Relaxed crystal structures

Mg2SeBr2 (R-3m), relaxed in r2SCAN+rVV10:
{"group": "R-3m", "cell": {"a": 3.842, "c": 28.182}, "sites": [["Mg", "6c", 0, 0, 0.3895], ["Br", "6c", 0, 0, 0.2243], ["Se", "3a", 0, 0, 0]]}

Mg2OF2 (R-3m), relaxed in r2SCAN+rVV10:
{"group": "R-3m", "cell": {"a": 3.01, "c": 20.243}, "sites": [["Mg", "6c", 0, 0, 0.3932], ["F", "6c", 0, 0, 0.2269], ["O", "3a", 0, 0, 0]]}

Ca2SBr2 (R-3m), relaxed in r2SCAN+rVV10:
{"group": "R-3m", "cell": {"a": 4.105, "c": 28.835}, "sites": [["Ca", "6c", 0, 0, 0.3895], ["Br", "6c", 0, 0, 0.2213], ["S", "3a", 0, 0, 0]]}

Sr2C2S (R-3m), relaxed in r2SCAN+rVV10:
{"group": "R-3m", "cell": {"a": 4.182, "c": 22.55}, "sites": [["Sr", "6c", 0, 0, 0.2554], ["C", "6c", 0, 0, 0.4723], ["S", "3a", 0, 0, 0]]}

Ca2SCl2 (R-3m), relaxed in r2SCAN+rVV10:
{"group": "R-3m", "cell": {"a": 4.04, "c": 27.14}, "sites": [["Ca", "6c", 0, 0, 0.3938], ["Cl", "6c", 0, 0, 0.221], ["S", "3a", 0, 0, 0]]}

Sr2SBr2 (R-3m), relaxed in r2SCAN+rVV10:
{"group": "R-3m", "cell": {"a": 4.376, "c": 29.324}, "sites": [["Sr", "6c", 0, 0, 0.3915], ["Br", "6c", 0, 0, 0.219], ["S", "3a", 0, 0, 0]]}

Sr2SeI2 (R-3m), relaxed in r2SCAN+rVV10:
{"group": "R-3m", "cell": {"a": 4.554, "c": 32.164}, "sites": [["Sr", "6c", 0, 0, 0.3881], ["I", "6c", 0, 0, 0.2194], ["Se", "3a", 0, 0, 0]]}

Ca2OCl2 (R-3m), relaxed in r2SCAN+rVV10:
{"group": "R-3m", "cell": {"a": 3.68, "c": 26.569}, "sites": [["Ca", "6c", 0, 0, 0.383], ["Cl", "6c", 0, 0, 0.2237], ["O", "3a", 0, 0, 0]]}

Ca2SBr2 (R-3m), relaxed in r2SCAN:
{"group": "R-3m", "cell": {"a": 4.13, "c": 29.688}, "sites": [["Ca", "6c", 0, 0, 0.388], ["Br", "6c", 0, 0, 0.2245], ["S", "3a", 0, 0, 0]]}

Ca2SBr2 (P-3m1), relaxed in r2SCAN+rVV10:
{"group": "P-3m1", "cell": {"a": 4.108, "c": 9.619}, "sites": [["Ca", "2d", "1/3", "2/3", 0.1682], ["Br", "2d", "1/3", "2/3", 0.6645], ["S", "1a", 0, 0, 0]]}

Ca2SBr2 (Pnma), relaxed in r2SCAN+rVV10:
{"group": "Pbnm", "cell": {"a": 11.219, "b": 11.528, "c": 3.967}, "sites": [["Ca", "4c", 0.3386, 0.9915, 0.25], ["Ca", "4c", 0.4856, 0.2855, 0.25], ["Br", "4c", 0.8679, 0.0503, 0.25], ["S", "4c", 0.5591, 0.8797, 0.25], ["Br", "4c", 0.1908, 0.221, 0.25]]}
